Relaxed structures from a DFT study of the reaction O-H* + SiMe3(NHSiMe3) → O-SiMe2(NHSiMe3)* + CH4 (first ligand exchange) on α-cristobalite SiO2(101) with 4.9 single silanols per nm²

They can include metastable forms, forms that only their symmetry keeps from distorting, and reference structures, such as a clean host or a free molecule. Many lattices were held, and may come from another functional. Learned potentials proposed many of the starting structures, and made any amorphous part.

A slab (6 C, 35 H, 1 N, 64 O and 34 Si atoms), relaxed in r2SCAN+rVV10 with the first 40 atoms held:
140
Lattice="12.8567 0 0 -2.0524 12.6918 0 0 0 27.5" pbc="T T F"
H 7.08 2.814 6
H 3.353 5.987 6
H -0.375 9.16 6
H 8.755 12.333 6
H 1.73 0.184 6.474
H 10.859 3.357 6.474
H 7.132 6.53 6.474
H 3.405 9.703 6.474
O 5.86 1.102 7.332
O 2.133 4.275 7.332
O 11.262 7.448 7.332
O 7.535 10.621 7.332
Si 6.589 2.542 7.355
Si 2.862 5.715 7.355
Si -0.866 8.888 7.355
Si 8.264 12.061 7.355
Si 2.254 0.294 7.843
O 9.266 0.518 7.774
Si 11.383 3.467 7.843
O 5.539 3.691 7.774
Si 7.656 6.64 7.843
O 1.812 6.864 7.774
Si 3.929 9.813 7.843
O 10.942 10.037 7.774
O 0 2.816 7.898
O 9.129 5.989 7.898
O 5.402 9.162 7.898
O 1.675 12.335 7.898
Si 5.232 0.017 8.345
O 2.383 1.84 8.29
Si 1.505 3.19 8.345
O 11.512 5.013 8.29
Si 10.634 6.363 8.345
O 7.785 8.186 8.29
Si 6.907 9.536 8.345
O 4.058 11.358 8.29
O 7.806 2.577 8.414
O 4.078 5.75 8.414
O 0.351 8.923 8.414
O 9.48 12.096 8.414
Si 9.109 1.721 8.853
O 10.41 2.677 8.866
Si 5.378 4.893 8.856
O 6.682 5.847 8.865
Si 1.649 8.063 8.852
O 2.952 9.021 8.868
Si 10.776 11.238 8.851
O -0.772 12.187 8.869
O 5.223 0.628 9.845
O 1.542 3.848 9.811
O 10.676 7.006 9.822
O 6.929 10.18 9.824
O 1.448 7.467 10.341
O 10.539 10.666 10.343
O 8.937 1.152 10.355
O 5.191 4.33 10.361
O 0.181 2.101 11.211
O 9.239 5.304 11.209
O 5.484 8.492 11.216
Si 4.621 0.412 11.331
Si 0.899 3.556 11.255
Si 10.01 6.728 11.258
Si 6.271 9.909 11.268
O 1.774 11.688 11.36
O -0.176 4.717 11.596
O 8.978 7.919 11.6
O 5.245 11.099 11.637
O 3.619 1.62 11.707
Si 9.444 1.347 11.883
Si 5.685 4.538 11.891
Si 1.934 7.645 11.875
Si 11.057 10.825 11.867
O -0.332 10.166 12.009
O 10.929 0.759 12.103
O 7.16 3.921 12.115
O 3.417 7.051 12.094
O 9.535 2.909 12.291
O 5.814 6.102 12.279
O 2.036 9.205 12.279
O -1.641 12.376 12.294
O 5.827 0.429 12.409
Si 12.482 1.096 12.364
O 2.062 3.632 12.365
Si 8.706 4.289 12.364
O 11.168 6.737 12.389
Si 4.952 7.464 12.357
O 7.439 9.909 12.387
Si 1.189 10.577 12.372
Si -0.381 5.848 12.739
Si 8.752 9.04 12.75
O 8.423 0.53 12.825
Si 3.365 2.78 12.822
O 0.901 6.834 12.824
O 10.028 10.034 12.837
Si 5.085 12.243 12.779
O 4.654 3.766 12.867
O -0.142 1.817 13.809
O 8.928 5.016 13.813
O 5.117 8.18 13.816
O 1.339 11.214 13.863
H 0.77 1.791 14.144
H 9.836 4.971 14.151
O -0.731 5.128 14.159
H 8.69 7.381 14.246
H 6.017 8.191 14.172
O 8.421 8.306 14.166
O 4.891 11.57 14.244
O 2.952 2.198 14.262
H -0.396 4.23 14.281
H 4.776 10.613 14.265
H 6.386 2.473 14.352
H 1.03 10.68 14.6
H 3.559 1.7 14.888
H 7.57 1.403 15.12
H -0.406 12.409 15.134
C 6.9 2.25 15.29
H 4.881 0.159 15.386
H 7.525 3.117 15.531
N 4.477 0.802 16.071
C -0.448 12.672 16.193
H 1.169 0.982 16.267
H 4.271 3.885 16.449
H 2.195 10.428 16.398
Si 5.72 1.894 16.683
H -1.142 11.985 16.689
Si 1.22 12.652 17.036
C 4.892 3.466 17.248
C 1.813 10.896 17.313
H 5.65 4.213 17.503
H 7.166 0.191 17.741
H 1.023 10.255 17.717
H 2.643 10.888 18.027
C 6.701 1.124 18.078
H 4.262 3.325 18.128
H 7.508 1.797 18.388
H 2.578 1.793 18.562
C 3.016 0.799 18.685
H 6.104 0.9 18.965
H 2.299 0.203 19.261
H 3.92 0.895 19.289

A slab (6 C, 35 H, 1 N, 64 O and 34 Si atoms), relaxed in r2SCAN+rVV10 with the first 40 atoms held:
140
Lattice="12.8567 0 0 -2.0524 12.6918 0 0 0 27.5" pbc="T T F"
H 7.08 2.814 6
H 3.353 5.987 6
H -0.375 9.16 6
H 8.755 12.333 6
H 1.73 0.184 6.474
H 10.859 3.357 6.474
H 7.132 6.53 6.474
H 3.405 9.703 6.474
O 5.86 1.102 7.332
O 2.133 4.275 7.332
O 11.262 7.448 7.332
O 7.535 10.621 7.332
Si 6.589 2.542 7.355
Si 2.862 5.715 7.355
Si -0.866 8.888 7.355
Si 8.264 12.061 7.355
Si 2.254 0.294 7.843
O 9.266 0.518 7.774
Si 11.383 3.467 7.843
O 5.539 3.691 7.774
Si 7.656 6.64 7.843
O 1.812 6.864 7.774
Si 3.929 9.813 7.843
O 10.942 10.037 7.774
O 0 2.816 7.898
O 9.129 5.989 7.898
O 5.402 9.162 7.898
O 1.675 12.335 7.898
Si 5.232 0.017 8.345
O 2.383 1.84 8.29
Si 1.505 3.19 8.345
O 11.512 5.013 8.29
Si 10.634 6.363 8.345
O 7.785 8.186 8.29
Si 6.907 9.536 8.345
O 4.058 11.358 8.29
O 7.806 2.577 8.414
O 4.078 5.75 8.414
O 0.351 8.923 8.414
O 9.48 12.096 8.414
Si 10.772 11.237 8.848
Si 9.11 1.72 8.853
O 10.409 2.679 8.865
Si 5.378 4.893 8.857
O 6.681 5.847 8.866
Si 1.65 8.066 8.855
O 2.955 9.02 8.867
O -0.773 12.184 8.87
O 5.249 0.631 9.841
O 1.528 3.836 9.821
O 10.674 7.007 9.822
O 6.935 10.172 9.826
O 10.488 10.655 10.325
O 8.954 1.149 10.358
O 5.19 4.333 10.364
O 1.459 7.501 10.359
O 0.144 2.116 11.241
O 9.218 5.318 11.206
O 5.492 8.493 11.239
Si 4.605 0.386 11.301
Si 0.885 3.557 11.269
Si 9.999 6.737 11.254
Si 6.278 9.911 11.27
O 1.765 11.662 11.286
O -0.164 4.738 11.62
O 8.966 7.929 11.592
O 5.262 11.116 11.619
O 3.6 1.599 11.65
Si 11.042 10.81 11.835
Si 9.44 1.363 11.891
Si 5.672 4.525 11.901
Si 1.927 7.693 11.899
O -0.349 10.146 11.905
O 7.152 3.923 12.127
O 3.407 7.095 12.133
O 10.911 0.759 12.16
O 9.539 2.928 12.277
O 5.778 6.088 12.307
O 2.022 9.247 12.328
Si 1.139 10.602 12.343
O -1.652 12.363 12.25
O 5.785 0.399 12.414
Si 12.476 1.08 12.384
O 2.056 3.61 12.379
Si 8.698 4.301 12.363
O 11.151 6.745 12.391
Si 4.95 7.472 12.384
O 7.442 9.925 12.395
Si -0.387 5.879 12.75
Si 8.75 9.043 12.749
O 8.379 0.582 12.826
Si 3.359 2.734 12.789
O 0.887 6.872 12.832
O 10.034 10.027 12.836
Si 5.076 12.254 12.756
O 4.647 3.719 12.856
O -0.1 1.745 13.845
O 8.921 5.02 13.814
O 5.155 8.193 13.838
O 1.125 11.281 13.787
H 0.836 1.773 14.111
O 2.964 2.077 14.209
H 9.825 4.965 14.161
O -0.74 5.183 14.182
H 6.059 8.164 14.185
O 8.408 8.305 14.161
O 4.877 11.566 14.218
H 8.699 7.388 14.252
H 4.927 10.602 14.255
H -0.318 4.338 14.378
H 2.716 5.35 14.419
H 3.528 1.368 14.64
H 3.189 12.648 15.051
C 3.051 5.529 15.441
Si 1.32 11.431 15.411
H 5.674 2.924 15.543
H 3.402 6.558 15.525
H 3.015 9.631 15.475
N 4.387 0.138 15.585
H 3.863 4.843 15.682
H 1.29 0 15.863
H 1.415 9.012 15.874
H -1.033 10.947 15.884
H 6.964 1.797 15.978
C 2.095 9.858 16.022
H 2.222 5.37 16.131
C -0.335 11.737 16.18
C 6.081 2.32 16.361
H 2.822 2.577 16.83
Si 4.812 1.107 16.99
H 6.418 3.004 17.145
H 2.341 9.906 17.087
H -0.285 11.736 17.273
C 3.29 1.981 17.618
H 2.543 1.284 18.008
H 4.341 12.166 17.988
C 5.53 0.043 18.347
H 3.562 2.659 18.434
H 2.741 12.019 18.725
H 5.861 0.65 19.196

A slab (6 C, 35 H, 1 N, 64 O and 34 Si atoms), relaxed in r2SCAN+rVV10 with the first 40 atoms held:
140
Lattice="12.8567 0 0 -2.0524 12.6918 0 0 0 27.5" pbc="T T F"
H 7.08 2.814 6
H 3.353 5.987 6
H -0.375 9.16 6
H 8.755 12.333 6
H 1.73 0.184 6.474
H 10.859 3.357 6.474
H 7.132 6.53 6.474
H 3.405 9.703 6.474
O 5.86 1.102 7.332
O 2.133 4.275 7.332
O 11.262 7.448 7.332
O 7.535 10.621 7.332
Si 6.589 2.542 7.355
Si 2.862 5.715 7.355
Si -0.866 8.888 7.355
Si 8.264 12.061 7.355
Si 2.254 0.295 7.843
O 9.267 0.518 7.773
Si 11.383 3.467 7.843
O 5.539 3.691 7.773
Si 7.656 6.64 7.843
O 1.812 6.864 7.773
Si 3.929 9.813 7.843
O 10.941 10.037 7.773
O 0 2.816 7.898
O 9.129 5.989 7.898
O 5.402 9.162 7.898
O 1.675 12.335 7.898
Si 5.232 0.017 8.345
O 2.383 1.84 8.29
Si 1.505 3.19 8.345
O 11.512 5.013 8.29
Si 10.634 6.363 8.345
O 7.785 8.186 8.29
Si 6.907 9.536 8.345
O 4.058 11.358 8.29
O 7.806 2.577 8.414
O 4.078 5.75 8.414
O 0.351 8.923 8.414
O 9.481 12.096 8.414
Si 9.106 1.72 8.852
O 10.409 2.675 8.866
Si 5.376 4.893 8.858
O 6.682 5.845 8.867
Si 1.646 8.065 8.851
O 2.955 9.015 8.868
Si 10.783 11.24 8.851
O -0.773 12.196 8.865
O 5.269 0.656 9.823
O 1.537 3.829 9.824
O 10.64 6.995 9.83
O 6.933 10.151 9.836
O 8.917 1.14 10.35
O 1.399 7.499 10.343
O 5.17 4.342 10.366
O 10.605 10.669 10.351
O 0.079 2.14 11.211
O 1.804 11.619 11.21
Si 4.614 0.361 11.262
Si 0.864 3.558 11.259
O 9.206 5.32 11.262
Si 9.986 6.742 11.282
O 5.492 8.47 11.268
Si 6.285 9.885 11.287
O 3.57 1.544 11.61
O -0.16 4.754 11.605
O 8.968 7.942 11.638
O 5.252 11.083 11.623
Si 9.396 1.344 11.883
Si 5.639 4.507 11.91
Si 1.92 7.652 11.867
Si 11.095 10.873 11.881
O 3.39 7.008 11.997
O 10.872 0.739 12.13
O 7.115 3.891 12.114
O -0.288 10.26 12.119
O 9.493 2.904 12.28
O 2.073 9.208 12.297
O -1.648 12.437 12.275
O 5.77 0.369 12.39
Si 12.419 1.118 12.365
O 2.022 3.55 12.389
Si 8.654 4.283 12.386
O 5.741 6.055 12.367
O 11.164 6.753 12.39
Si 4.903 7.436 12.377
O 7.444 9.902 12.414
Si 1.264 10.605 12.362
Si 3.335 2.676 12.747
O 8.36 0.54 12.834
O 4.603 3.674 12.837
Si -0.387 5.875 12.755
O 0.893 6.864 12.839
Si 8.794 9.079 12.789
O 10.051 10.091 12.825
Si 5.049 12.211 12.77
O -0.219 1.83 13.821
O 1.497 11.323 13.814
O 8.805 4.95 13.861
O 5.051 8.086 13.858
H 4.875 9.028 13.974
H 3.274 1.021 14.243
H 0.692 1.804 14.152
O 2.98 1.938 14.159
O -0.725 5.147 14.171
H 9.707 5.128 14.161
H 2.403 11.274 14.152
O 4.803 11.456 14.18
H -0.471 4.22 14.262
O 8.695 8.433 14.268
H 6.655 1.997 14.354
H 8.057 7.722 14.398
H 7.999 11.64 14.406
H 9.733 1.941 14.933
H 5.21 11.869 15.015
C 6.471 2.189 15.414
H 9.236 10.92 15.437
C 8.483 11.713 15.385
H 9.004 12.673 15.428
H 6.369 3.273 15.527
H 5.502 1.748 15.672
H 6.237 9.395 15.889
C 9.479 2.247 15.951
H 9.408 3.339 15.954
Si 7.841 1.562 16.511
N 5.831 12.483 16.463
H 10.307 1.964 16.606
C 6.66 9.722 16.843
Si 7.263 11.484 16.767
H 5.058 12.124 17.024
H 7.493 9.05 17.072
H 5.9 9.582 17.618
C 7.492 2.093 18.268
H 7.434 3.184 18.343
H 10.455 0.267 18.43
C 8.05 11.924 18.405
H 6.537 1.693 18.624
H 8.914 11.279 18.597
H 8.272 1.752 18.955
H 7.35 11.792 19.236

A slab (6 C, 35 H, 1 N, 64 O and 34 Si atoms), relaxed in r2SCAN+rVV10 with the first 40 atoms held:
140
Lattice="12.8567 0 0 -2.0524 12.6918 0 0 0 27.5" pbc="T T F"
H 7.08 2.814 6
H 3.353 5.987 6
H -0.375 9.16 6
H 8.755 12.333 6
H 1.73 0.184 6.474
H 10.859 3.357 6.474
H 7.132 6.53 6.474
H 3.405 9.703 6.474
O 5.86 1.102 7.332
O 2.133 4.275 7.332
O 11.262 7.448 7.332
O 7.535 10.621 7.332
Si 6.589 2.542 7.355
Si 2.862 5.715 7.355
Si -0.866 8.888 7.355
Si 8.264 12.061 7.355
Si 2.254 0.295 7.843
O 9.267 0.518 7.773
Si 11.383 3.467 7.843
O 5.539 3.691 7.773
Si 7.656 6.64 7.843
O 1.812 6.864 7.773
Si 3.929 9.813 7.843
O 10.941 10.037 7.773
O 0 2.816 7.898
O 9.129 5.989 7.898
O 5.402 9.162 7.898
O 1.675 12.335 7.898
Si 5.232 0.017 8.345
O 2.383 1.84 8.29
Si 1.505 3.19 8.345
O 11.512 5.013 8.29
Si 10.634 6.363 8.345
O 7.785 8.186 8.29
Si 6.907 9.536 8.345
O 4.058 11.358 8.29
O 7.806 2.577 8.414
O 4.078 5.75 8.414
O 0.351 8.923 8.414
O 9.481 12.096 8.414
Si 10.774 11.238 8.85
Si 9.107 1.72 8.854
O 10.409 2.677 8.866
Si 5.378 4.892 8.857
O 6.682 5.846 8.866
Si 1.651 8.067 8.854
O 2.956 9.019 8.866
O -0.773 12.187 8.868
O 5.267 0.633 9.838
O 1.527 3.829 9.823
O 10.666 6.998 9.827
O 6.941 10.168 9.825
O 10.511 10.671 10.338
O 8.928 1.151 10.355
O 5.18 4.333 10.363
O 1.455 7.51 10.36
O 0.116 2.107 11.225
O 9.201 5.311 11.213
O 5.486 8.485 11.229
O 1.755 11.648 11.231
Si 4.611 0.363 11.288
Si 0.866 3.544 11.261
Si 9.987 6.728 11.259
Si 6.268 9.908 11.262
O 3.596 1.578 11.624
O -0.184 4.723 11.609
O 8.962 7.927 11.599
O 5.246 11.11 11.59
Si 9.398 1.35 11.894
Si 5.649 4.522 11.904
Si 1.91 7.694 11.904
Si 11.039 10.831 11.858
O -0.346 10.187 11.966
O 10.875 0.749 12.141
O 7.127 3.921 12.138
O 3.392 7.103 12.144
O 9.505 2.915 12.288
O 5.755 6.084 12.313
O -1.678 12.383 12.29
O 5.762 0.361 12.427
Si 12.431 1.091 12.378
O 2.032 3.583 12.38
Si 8.675 4.294 12.369
O 11.139 6.728 12.396
Si 4.94 7.475 12.38
O 1.994 9.242 12.362
O 7.426 9.919 12.392
Si 1.162 10.634 12.356
Si -0.398 5.858 12.745
Si 8.74 9.047 12.75
O 8.345 0.561 12.828
Si 3.344 2.711 12.754
O 4.61 3.715 12.848
O 0.874 6.851 12.821
O 10.017 10.037 12.834
Si 5.054 12.212 12.77
O -0.184 1.803 13.829
O 8.9 5.016 13.819
O 5.148 8.204 13.831
O 1.271 11.412 13.762
H 0.729 1.769 14.155
O 2.962 2.002 14.171
H 9.803 4.961 14.166
O -0.723 5.14 14.176
H 6.056 8.191 14.17
O 8.397 8.313 14.164
H -0.361 8.831 14.206
H 4.902 10.492 14.161
O 4.909 11.458 14.198
H 3.333 1.124 14.333
H -0.422 4.228 14.277
H 8.697 7.4 14.262
H 1.434 10.91 14.615
H 2.567 7.637 14.984
H 4.958 0.251 15.301
C -0.626 8.813 15.266
H -1.226 7.911 15.432
H -1.272 9.675 15.458
H -0.425 12.373 15.528
H 1.523 6.474 15.799
C 2.051 7.424 15.925
H 2.757 10.115 16.107
N 1.761 10.297 16.216
C 4.833 0.322 16.385
Si 0.866 8.786 16.385
H 4.598 1.358 16.644
C -0.249 12.372 16.608
H 2.816 7.286 16.696
H 5.813 0.088 16.815
H 1.61 0.689 16.987
Si 1.488 11.833 17.031
H -0.994 11.709 17.061
C 0.26 8.54 18.138
H -0.238 7.569 18.225
H -0.469 9.302 18.431
H 1.079 8.562 18.862
C 1.678 11.715 18.885
H 2.644 11.275 19.152
H 3.692 0.022 19.333
H 0.896 11.112 19.351

A slab (6 C, 35 H, 1 N, 64 O and 34 Si atoms), relaxed in r2SCAN+rVV10 with the first 40 atoms held:
140
Lattice="12.8567 0 0 -2.0524 12.6918 0 0 0 27.5" pbc="T T F"
H 7.08 2.814 6
H 3.353 5.987 6
H -0.375 9.16 6
H 8.755 12.333 6
H 1.73 0.184 6.474
H 10.859 3.357 6.474
H 7.132 6.53 6.474
H 3.405 9.703 6.474
O 5.86 1.102 7.332
O 2.133 4.275 7.332
O 11.262 7.448 7.332
O 7.535 10.621 7.332
Si 6.589 2.542 7.355
Si 2.862 5.715 7.355
Si -0.866 8.888 7.355
Si 8.264 12.061 7.355
Si 2.254 0.295 7.843
O 9.267 0.518 7.773
Si 11.383 3.467 7.843
O 5.539 3.691 7.773
Si 7.656 6.64 7.843
O 1.812 6.864 7.773
Si 3.929 9.813 7.843
O 10.941 10.037 7.773
O 0 2.816 7.898
O 9.129 5.989 7.898
O 5.402 9.162 7.898
O 1.675 12.335 7.898
Si 5.232 0.017 8.345
O 2.383 1.84 8.29
Si 1.505 3.19 8.345
O 11.512 5.013 8.29
Si 10.634 6.363 8.345
O 7.785 8.186 8.29
Si 6.907 9.536 8.345
O 4.058 11.358 8.29
O 7.806 2.577 8.414
O 4.078 5.75 8.414
O 0.351 8.923 8.414
O 9.481 12.096 8.414
Si 9.101 1.719 8.845
O 10.41 2.668 8.869
Si 5.379 4.893 8.856
O 6.683 5.848 8.865
Si 1.647 8.065 8.852
O 2.955 9.016 8.867
Si 10.782 11.24 8.852
O -0.773 12.196 8.866
O 5.269 0.654 9.825
O 1.551 3.803 9.837
O 10.652 6.994 9.83
O 6.944 10.161 9.832
O 8.859 1.129 10.329
O 1.412 7.499 10.346
O 5.194 4.336 10.361
O 10.598 10.68 10.356
O 5.519 8.459 11.243
O 1.83 11.614 11.225
Si 4.635 0.359 11.275
O 0.122 2.125 11.266
Si 0.923 3.535 11.296
O 9.282 5.278 11.267
Si 10.026 6.718 11.29
Si 6.306 9.874 11.282
O 3.595 1.536 11.645
O -0.099 4.735 11.638
O 5.264 11.056 11.64
O 8.986 7.897 11.659
Si 9.401 1.296 11.839
Si 5.694 4.506 11.895
Si 1.952 7.65 11.865
Si -1.755 10.853 11.886
O 10.871 0.639 11.967
O 3.424 7.006 11.983
O 7.17 3.882 12.086
O -0.275 10.244 12.084
Si 12.38 1.078 12.339
O 9.539 2.847 12.264
O 5.798 6.058 12.34
O 2.097 9.206 12.298
O -1.662 12.407 12.335
O 5.807 0.359 12.388
O 2.081 3.519 12.421
Si 8.715 4.237 12.378
O 11.212 6.742 12.388
Si 4.94 7.424 12.355
O 7.471 9.883 12.403
Si 1.271 10.595 12.36
O 8.403 0.502 12.835
Si 3.417 2.674 12.794
O 4.664 3.698 12.837
Si -0.339 5.87 12.769
O 0.938 6.863 12.849
Si 8.808 9.048 12.791
O 10.078 10.044 12.83
Si 5.073 12.193 12.777
O 12.475 1.847 13.777
O 5.102 8.072 13.838
O 1.441 11.3 13.824
O 8.869 4.874 13.864
H 4.855 8.998 13.967
H 9.769 5.077 14.155
O -0.685 5.158 14.192
H 2.345 11.345 14.165
O 4.833 11.457 14.198
H 3.022 1.052 14.256
O 3.282 1.98 14.251
H -0.349 4.261 14.312
O 8.688 8.427 14.281
H 6.877 2.051 14.357
H 7.969 7.807 14.438
H 12.131 1.377 14.544
H 8.169 11.909 14.47
H 9.877 1.93 14.979
H 5.257 11.872 15.013
C 6.656 2.24 15.411
H 9.253 10.851 15.379
H 6.579 3.327 15.526
C 8.609 11.732 15.456
H 5.665 1.824 15.617
H 6.328 9.427 15.744
H 9.246 12.581 15.72
C 9.646 2.214 16.01
H 9.62 3.307 16.043
Si 7.975 1.573 16.538
N 5.93 12.495 16.483
H 10.456 1.88 16.665
C 6.689 9.699 16.739
Si 7.322 11.45 16.778
H 7.491 9.001 16.996
H 5.138 12.148 17.025
H 5.872 9.545 17.451
C 7.623 2.105 18.294
H 7.591 3.196 18.373
H 10.493 0.132 18.536
C 8.085 11.793 18.451
H 6.653 1.728 18.635
H 8.942 11.134 18.626
H 8.384 1.74 18.99
H 7.368 11.623 19.261

A slab (6 C, 35 H, 1 N, 64 O and 34 Si atoms), relaxed in r2SCAN+rVV10 with the first 40 atoms held:
140
Lattice="12.8567 0 0 -2.0524 12.6918 0 0 0 27.5" pbc="T T F"
H 7.08 2.814 6
H 3.353 5.987 6
H -0.375 9.16 6
H 8.755 12.333 6
H 1.73 0.184 6.474
H 10.859 3.357 6.474
H 7.132 6.53 6.474
H 3.405 9.703 6.474
O 5.86 1.102 7.332
O 2.133 4.275 7.332
O 11.262 7.448 7.332
O 7.535 10.621 7.332
Si 6.589 2.542 7.355
Si 2.862 5.715 7.355
Si -0.866 8.888 7.355
Si 8.264 12.061 7.355
Si 2.254 0.294 7.843
O 9.266 0.518 7.774
Si 11.383 3.467 7.843
O 5.539 3.691 7.774
Si 7.656 6.64 7.843
O 1.812 6.864 7.774
Si 3.929 9.813 7.843
O 10.942 10.037 7.774
O 0 2.816 7.898
O 9.129 5.989 7.898
O 5.402 9.162 7.898
O 1.675 12.335 7.898
Si 5.232 0.017 8.345
O 2.383 1.84 8.29
Si 1.505 3.19 8.345
O 11.512 5.013 8.29
Si 10.634 6.363 8.345
O 7.785 8.186 8.29
Si 6.907 9.536 8.345
O 4.058 11.358 8.29
O 7.806 2.577 8.414
O 4.078 5.75 8.414
O 0.351 8.923 8.414
O 9.48 12.096 8.414
Si 9.108 1.721 8.851
O 10.409 2.678 8.865
Si 5.378 4.892 8.852
O 6.68 5.848 8.865
Si 1.649 8.064 8.852
O 2.953 9.018 8.867
Si 10.782 11.238 8.855
O -0.774 12.196 8.866
O 5.248 0.665 9.82
O 1.531 3.834 9.822
O 10.656 7.012 9.821
O 6.893 10.166 9.835
O 5.189 4.301 10.344
O 1.431 7.475 10.34
O 8.939 1.149 10.353
O 10.602 10.666 10.357
O 0.056 2.18 11.232
O 9.15 5.389 11.228
O 1.751 11.689 11.244
Si 4.581 0.42 11.263
Si 0.845 3.595 11.256
Si 9.968 6.788 11.257
O 5.45 8.552 11.325
Si 6.245 9.962 11.301
O 3.551 1.623 11.595
O -0.176 4.803 11.578
O 8.972 8.012 11.586
O 5.249 11.189 11.644
Si 9.401 1.404 11.885
Si 5.653 4.533 11.879
Si 1.918 7.677 11.872
Si 11.074 10.885 11.894
O 7.123 3.919 12.146
O 3.381 7.038 12.087
O 10.86 0.786 12.188
O 9.527 2.978 12.226
O 5.775 6.101 12.229
O 2.055 9.245 12.233
O -0.31 10.284 12.157
O -1.673 12.456 12.257
O 5.74 0.462 12.386
Si 12.417 1.145 12.385
O 1.996 3.609 12.395
Si 8.663 4.335 12.364
O 11.123 6.78 12.392
Si 4.908 7.457 12.399
O 7.432 9.987 12.401
Si 1.247 10.634 12.375
Si 3.326 2.752 12.736
Si -0.411 5.915 12.736
O 8.329 0.666 12.841
O 4.591 3.754 12.823
O 0.859 6.911 12.832
Si 8.748 9.116 12.756
O 10.021 10.112 12.846
Si 5.027 12.322 12.786
O -0.165 1.83 13.844
O 8.894 5.011 13.834
O 1.522 11.288 13.845
O 5.01 8.031 13.908
H 0.762 1.809 14.132
O -0.761 5.169 14.144
O 2.979 2.041 14.165
H 9.804 4.966 14.165
H 8.683 7.443 14.242
H 5.869 8.346 14.214
O 8.44 8.374 14.17
H 2.431 11.188 14.167
O 4.779 11.633 14.22
H -0.4 4.283 14.274
H 3.417 1.204 14.364
H 7.866 11.864 14.416
H 6.324 2.076 14.48
H 9.336 2.234 14.874
H 5.143 12.09 15.035
H 7.241 3.242 15.433
C 6.386 2.562 15.459
C 8.185 11.774 15.458
H 9.276 11.868 15.477
H 5.486 3.176 15.566
H 10.882 2.197 15.719
H 7.94 10.761 15.795
C 9.801 2.087 15.852
H 2.587 12.547 16.047
N 7.703 0.127 16.542
Si 9.45 0.387 16.526
H 9.456 2.887 16.514
Si 6.462 1.338 16.857
C 4.846 0.407 16.969
H 4.013 1.097 17.14
H 5.437 11.967 17.062
H 2.791 12.374 17.789
C 10.11 0.243 18.27
H 11.196 0.381 18.291
H 7.715 2.79 18.447
C 6.774 2.233 18.469
H 5.974 2.952 18.674
H 7.849 11.947 18.695
H 9.666 0.991 18.933
H 6.819 1.537 19.313

A slab (16 H, 64 O and 32 Si atoms), relaxed in r2SCAN+rVV10 with the first 40 atoms held:
112
Lattice="12.8567 0 0 -2.0524 12.6918 0 0 0 27.5" pbc="T T F"
H 7.08 2.814 6
H 3.353 5.987 6
H -0.375 9.16 6
H 8.755 12.333 6
H 1.73 0.184 6.474
H 10.859 3.357 6.474
H 7.132 6.53 6.474
H 3.405 9.703 6.474
O 5.86 1.102 7.332
O 2.133 4.275 7.332
O 11.262 7.448 7.332
O 7.535 10.621 7.332
Si 6.589 2.542 7.355
Si 2.862 5.715 7.355
Si -0.866 8.888 7.355
Si 8.264 12.061 7.355
Si 2.254 0.294 7.843
O 9.266 0.518 7.774
Si 11.383 3.467 7.843
O 5.539 3.691 7.774
Si 7.656 6.64 7.843
O 1.812 6.864 7.774
Si 3.929 9.813 7.843
O 10.942 10.037 7.774
O 0 2.816 7.898
O 9.129 5.989 7.898
O 5.402 9.162 7.898
O 1.675 12.335 7.898
Si 5.232 0.017 8.345
O 2.383 1.84 8.29
Si 1.505 3.19 8.345
O 11.512 5.013 8.29
Si 10.634 6.363 8.345
O 7.785 8.186 8.29
Si 6.907 9.536 8.345
O 4.058 11.358 8.29
O 7.806 2.577 8.414
O 4.078 5.75 8.414
O 0.351 8.923 8.414
O 9.48 12.096 8.414
Si 10.775 11.238 8.85
Si 9.108 1.72 8.854
O 10.41 2.676 8.865
Si 5.379 4.893 8.855
O 6.681 5.848 8.866
Si 1.65 8.066 8.855
O 2.954 9.021 8.868
O -0.772 12.187 8.869
O 5.255 0.622 9.843
O 1.535 3.829 9.825
O 10.672 7.011 9.82
O 6.928 10.178 9.824
O 10.527 10.66 10.337
O 8.929 1.152 10.354
O 5.189 4.329 10.358
O 1.448 7.506 10.359
O 0.125 2.12 11.232
O 9.207 5.328 11.201
O 5.462 8.518 11.233
Si 4.616 0.394 11.305
Si 0.875 3.556 11.266
Si 9.991 6.745 11.251
Si 6.259 9.931 11.267
O 1.738 11.688 11.309
O 3.614 1.621 11.628
O -0.167 4.744 11.606
O 8.965 7.943 11.587
O 5.251 11.142 11.611
Si 9.411 1.369 11.888
Si 5.669 4.544 11.892
Si 1.916 7.687 11.9
Si 11.033 10.83 11.863
O -0.355 10.176 12.01
O 10.883 0.756 12.132
O 7.143 3.934 12.133
O 3.396 7.091 12.126
O 9.529 2.936 12.266
O 5.781 6.11 12.275
O 2.009 9.244 12.336
O -1.672 12.386 12.274
O 5.772 0.395 12.433
Si 12.437 1.095 12.375
O 2.035 3.597 12.394
Si 8.691 4.31 12.361
O 11.146 6.749 12.385
Si 4.938 7.484 12.373
O 7.423 9.928 12.389
Si 1.156 10.616 12.369
Si -0.398 5.875 12.744
Si 8.732 9.051 12.747
O 8.356 0.603 12.834
Si 3.364 2.751 12.762
O 4.624 3.761 12.847
O 0.876 6.869 12.835
O 10.008 10.045 12.839
Si 5.069 12.252 12.786
O -0.179 1.787 13.833
O 8.919 5.031 13.809
O 5.123 8.187 13.834
O 1.28 11.35 13.821
H 0.732 1.757 14.16
O 3.008 2.046 14.187
H 9.822 4.978 14.157
O -0.754 5.161 14.166
H 8.677 7.388 14.244
H 6.027 8.204 14.181
O 8.394 8.307 14.155
H 4.79 10.591 14.247
O 4.945 11.542 14.233
H -0.397 4.278 14.319
H 3.472 1.229 14.402
H 1.165 10.81 14.607
